Relaxed structures from a DFT study of HCOOH adsorbed on bare Mo(110)

They can include metastable forms and reference structures, such as a clean host or a free molecule. Learned potentials proposed many of the starting structures, and made any amorphous part.

A slab (CH2Mo64O2), relaxed in r2SCAN+rVV10 with the first 32 atoms held:
69
Lattice="10.8912 0 0 -3.6304 10.2683 0 0 0 24" pbc="T T F"
Mo 0.908 1.284 5
Mo 3.63 1.284 5
Mo 6.353 1.284 5
Mo 9.076 1.284 5
Mo 0 3.851 5
Mo 2.723 3.851 5
Mo 5.446 3.851 5
Mo 8.168 3.851 5
Mo -0.908 6.418 5
Mo 1.815 6.418 5
Mo 4.538 6.418 5
Mo 7.261 6.418 5
Mo -1.815 8.985 5
Mo 0.908 8.985 5
Mo 3.63 8.985 5
Mo 6.353 8.985 5
Mo 0 0 7.223
Mo 2.723 0 7.223
Mo 5.446 0 7.223
Mo 8.168 0 7.223
Mo -0.908 2.567 7.223
Mo 1.815 2.567 7.223
Mo 4.538 2.567 7.223
Mo 7.261 2.567 7.223
Mo -1.815 5.134 7.223
Mo 0.908 5.134 7.223
Mo 3.63 5.134 7.223
Mo 6.353 5.134 7.223
Mo -2.723 7.701 7.223
Mo 0 7.701 7.223
Mo 2.723 7.701 7.223
Mo 5.446 7.701 7.223
Mo 2.714 3.822 9.428
Mo -0.906 6.42 9.445
Mo 6.376 9.022 9.399
Mo 0.911 1.289 9.456
Mo 3.634 1.277 9.454
Mo 6.353 1.28 9.455
Mo 9.072 1.287 9.453
Mo -0.005 3.85 9.456
Mo 5.442 3.853 9.468
Mo 8.148 3.863 9.455
Mo 1.829 6.411 9.465
Mo 4.544 6.408 9.479
Mo 7.252 6.422 9.46
Mo -1.81 8.983 9.452
Mo 0.923 8.978 9.452
Mo 3.64 8.976 9.467
Mo -0.001 0.012 11.568
Mo 8.17 0 11.587
Mo 1.818 2.554 11.581
Mo 4.516 2.563 11.585
Mo 7.235 2.582 11.588
Mo 9.982 2.553 11.583
Mo 0.87 5.11 11.565
Mo 3.6 5.072 11.607
Mo 9.049 5.156 11.582
Mo -2.717 7.711 11.576
Mo 0.036 7.675 11.581
Mo 5.514 7.757 11.599
Mo 1.841 10.245 11.588
Mo -0.901 10.263 11.58
Mo 6.398 5.093 11.725
Mo 2.685 7.681 11.674
O 3.627 6.481 13.21
C 4.949 6.866 13.526
O 5.734 5.659 13.774
H 5.218 5.019 14.293
H 4.943 7.455 14.448

A slab (CH2Mo64O2), relaxed in r2SCAN+rVV10 with the first 32 atoms held:
69
Lattice="10.8912 0 0 -3.6304 10.2683 0 0 0 24" pbc="T T F"
Mo 0.908 1.284 5
Mo 3.63 1.284 5
Mo 6.353 1.284 5
Mo 9.076 1.284 5
Mo 0 3.851 5
Mo 2.723 3.851 5
Mo 5.446 3.851 5
Mo 8.168 3.851 5
Mo -0.908 6.418 5
Mo 1.815 6.418 5
Mo 4.538 6.418 5
Mo 7.261 6.418 5
Mo -1.815 8.985 5
Mo 0.908 8.985 5
Mo 3.63 8.985 5
Mo 6.353 8.985 5
Mo 0 0 7.223
Mo 2.723 0 7.223
Mo 5.446 0 7.223
Mo 8.168 0 7.223
Mo -0.908 2.567 7.223
Mo 1.815 2.567 7.223
Mo 4.538 2.567 7.223
Mo 7.261 2.567 7.223
Mo -1.815 5.134 7.223
Mo 0.908 5.134 7.223
Mo 3.63 5.134 7.223
Mo 6.353 5.134 7.223
Mo -2.723 7.701 7.223
Mo 0 7.701 7.223
Mo 2.723 7.701 7.223
Mo 5.446 7.701 7.223
Mo -0.022 3.814 9.399
Mo 7.26 6.415 9.445
Mo 3.639 9.013 9.427
Mo 0.912 1.28 9.453
Mo 3.631 1.286 9.455
Mo 6.35 1.29 9.454
Mo 9.073 1.278 9.456
Mo 2.714 3.859 9.467
Mo 5.43 3.857 9.451
Mo 8.163 3.852 9.452
Mo -0.899 6.413 9.46
Mo 1.81 6.427 9.479
Mo 4.524 6.424 9.465
Mo -1.795 8.972 9.455
Mo 0.911 8.982 9.468
Mo 6.358 8.985 9.456
Mo 0.002 0.014 11.583
Mo 5.468 0.003 11.585
Mo 8.165 0.013 11.581
Mo 1.814 2.567 11.587
Mo 4.512 2.591 11.588
Mo 7.254 2.571 11.58
Mo 9.984 2.554 11.567
Mo 0.839 5.078 11.599
Mo 9.071 5.124 11.576
Mo 6.318 5.16 11.582
Mo -2.695 7.68 11.581
Mo 5.483 7.725 11.565
Mo 2.754 7.763 11.608
Mo -0.881 10.253 11.588
Mo 3.668 5.154 11.674
Mo -0.045 7.742 11.726
O 2.727 6.355 13.211
C 1.406 5.967 13.527
O 0.618 7.173 13.775
H 1.131 7.812 14.295
H 1.412 5.377 14.448

A slab (CH2Mo64O2), relaxed in r2SCAN+rVV10 with the first 32 atoms held:
69
Lattice="10.8912 0 0 -3.6304 10.2683 0 0 0 24" pbc="T T F"
Mo 0.908 1.284 5
Mo 3.63 1.284 5
Mo 6.353 1.284 5
Mo 9.076 1.284 5
Mo 0 3.851 5
Mo 2.723 3.851 5
Mo 5.446 3.851 5
Mo 8.168 3.851 5
Mo -0.908 6.418 5
Mo 1.815 6.418 5
Mo 4.538 6.418 5
Mo 7.261 6.418 5
Mo -1.815 8.985 5
Mo 0.908 8.985 5
Mo 3.63 8.985 5
Mo 6.353 8.985 5
Mo 0 0 7.223
Mo 2.723 0 7.223
Mo 5.446 0 7.223
Mo 8.168 0 7.223
Mo -0.908 2.567 7.223
Mo 1.815 2.567 7.223
Mo 4.538 2.567 7.223
Mo 7.261 2.567 7.223
Mo -1.815 5.134 7.223
Mo 0.908 5.134 7.223
Mo 3.63 5.134 7.223
Mo 6.353 5.134 7.223
Mo -2.723 7.701 7.223
Mo 0 7.701 7.223
Mo 2.723 7.701 7.223
Mo 5.446 7.701 7.223
Mo 3.615 1.266 9.437
Mo 7.284 6.433 9.428
Mo 3.628 8.984 9.441
Mo 0.898 1.286 9.458
Mo 6.348 1.293 9.456
Mo 9.061 1.295 9.457
Mo 2.738 3.845 9.477
Mo -0.001 3.852 9.453
Mo 5.447 3.852 9.462
Mo 8.166 3.856 9.457
Mo -0.9 6.414 9.455
Mo 1.828 6.401 9.452
Mo 4.546 6.409 9.466
Mo -1.814 8.986 9.458
Mo 0.909 8.976 9.451
Mo 6.35 8.992 9.458
Mo 0.007 0.001 11.588
Mo 8.132 0.022 11.585
Mo 4.503 2.428 11.643
Mo 1.779 2.563 11.573
Mo 9.944 2.578 11.587
Mo -1.815 5.134 11.587
Mo 0.94 5.113 11.593
Mo 6.409 5.19 11.605
Mo -2.718 7.697 11.578
Mo 0.008 7.689 11.582
Mo 2.754 7.68 11.584
Mo 5.448 7.757 11.561
Mo -0.938 10.246 11.574
Mo 1.821 10.231 11.571
Mo 7.201 2.59 11.659
Mo 3.649 5.171 11.662
O 5.199 4.788 13.268
C 5.703 3.493 13.415
O 4.598 2.628 13.826
H 3.909 3.19 14.221
H 6.459 3.448 14.206

A slab (CH2Mo64O2), relaxed in rev-vdW-DF2 with the first 32 atoms held:
69
Lattice="10.9054 0 0 -3.6351 10.2817 0 0 0 24.0312" pbc="T T F"
Mo 0.909 1.286 5.007
Mo 3.635 1.286 5.007
Mo 6.361 1.286 5.007
Mo 9.088 1.286 5.007
Mo 0 3.856 5.007
Mo 2.727 3.856 5.007
Mo 5.453 3.856 5.007
Mo 8.179 3.856 5.007
Mo -0.909 6.426 5.007
Mo 1.817 6.426 5.007
Mo 4.544 6.426 5.007
Mo 7.27 6.426 5.007
Mo -1.817 8.997 5.007
Mo 0.909 8.997 5.007
Mo 3.635 8.997 5.007
Mo 6.361 8.997 5.007
Mo 0 0 7.232
Mo 2.727 0 7.232
Mo 5.453 0 7.232
Mo 8.179 0 7.232
Mo -0.909 2.57 7.232
Mo 1.817 2.57 7.232
Mo 4.544 2.57 7.232
Mo 7.27 2.57 7.232
Mo -1.817 5.141 7.232
Mo 0.909 5.141 7.232
Mo 3.635 5.141 7.232
Mo 6.361 5.141 7.232
Mo -2.727 7.711 7.232
Mo 0 7.711 7.232
Mo 2.727 7.711 7.232
Mo 5.453 7.711 7.232
Mo 2.717 3.826 9.437
Mo 6.386 9.034 9.406
Mo 0.912 1.29 9.466
Mo 3.639 1.279 9.464
Mo 6.361 1.282 9.465
Mo 9.082 1.288 9.464
Mo -0.006 3.854 9.466
Mo 5.449 3.859 9.479
Mo 8.158 3.869 9.467
Mo -0.908 6.429 9.455
Mo 1.832 6.42 9.476
Mo 4.549 6.417 9.489
Mo 7.261 6.431 9.472
Mo -1.812 8.994 9.463
Mo 0.926 8.989 9.463
Mo 3.644 8.987 9.479
Mo 0 0.013 11.581
Mo 8.182 0.001 11.6
Mo 1.819 2.557 11.595
Mo 4.522 2.566 11.6
Mo 7.244 2.587 11.603
Mo 9.993 2.557 11.595
Mo 0.869 5.112 11.578
Mo 3.609 5.079 11.613
Mo 9.06 5.161 11.596
Mo -2.72 7.723 11.591
Mo 0.033 7.685 11.595
Mo 5.519 7.765 11.605
Mo -0.901 10.275 11.592
Mo 1.843 10.259 11.602
Mo 6.406 5.101 11.739
Mo 2.687 7.687 11.688
O 3.606 6.485 13.24
C 4.932 6.886 13.54
O 5.738 5.68 13.794
H 5.223 5.029 14.319
H 4.932 7.488 14.463

A slab (CH2Mo64O2), relaxed in vdW-DF2 with the first 32 atoms held:
69
Lattice="11.1831 0 0 -3.7277 10.5435 0 0 0 24.6432" pbc="T T F"
Mo 0.932 1.318 5.134
Mo 3.727 1.318 5.134
Mo 6.523 1.318 5.134
Mo 9.319 1.318 5.134
Mo 0 3.954 5.134
Mo 2.796 3.954 5.134
Mo 5.592 3.954 5.134
Mo 8.387 3.954 5.134
Mo -0.932 6.59 5.134
Mo 1.864 6.59 5.134
Mo 4.66 6.59 5.134
Mo 7.456 6.59 5.134
Mo -1.864 9.226 5.134
Mo 0.932 9.226 5.134
Mo 3.727 9.226 5.134
Mo 6.523 9.226 5.134
Mo 0 0 7.417
Mo 2.796 0 7.417
Mo 5.592 0 7.417
Mo 8.387 0 7.417
Mo -0.932 2.636 7.417
Mo 1.864 2.636 7.417
Mo 4.66 2.636 7.417
Mo 7.456 2.636 7.417
Mo -1.864 5.272 7.417
Mo 0.932 5.272 7.417
Mo 3.727 5.272 7.417
Mo 6.523 5.272 7.417
Mo -2.796 7.907 7.417
Mo 0 7.907 7.417
Mo 2.796 7.907 7.417
Mo 5.592 7.907 7.417
Mo 6.551 9.266 9.641
Mo 0.936 1.325 9.708
Mo 3.731 1.31 9.709
Mo 6.523 1.314 9.71
Mo 9.314 1.321 9.707
Mo 2.787 3.924 9.679
Mo -0.006 3.952 9.711
Mo 5.587 3.957 9.726
Mo 8.364 3.969 9.709
Mo -0.93 6.593 9.699
Mo 1.879 6.583 9.722
Mo 4.667 6.582 9.748
Mo 7.441 6.594 9.721
Mo -1.858 9.223 9.706
Mo 0.95 9.218 9.704
Mo 3.741 9.212 9.727
Mo 0.002 0.018 11.879
Mo 1.862 2.617 11.891
Mo 4.627 2.633 11.897
Mo 10.247 2.617 11.892
Mo 7.425 2.657 11.902
Mo 0.887 5.233 11.872
Mo 3.69 5.184 11.919
Mo 9.29 5.295 11.894
Mo -2.801 7.927 11.884
Mo 0.041 7.879 11.892
Mo 5.678 7.985 11.928
Mo -0.925 10.534 11.887
Mo 1.895 10.516 11.899
Mo 4.67 10.538 11.895
Mo 6.591 5.207 12.045
Mo 2.727 7.896 11.988
O 3.705 6.657 13.55
C 5.033 7.092 13.886
O 5.879 5.87 14.143
H 5.4 5.244 14.723
H 4.998 7.651 14.823
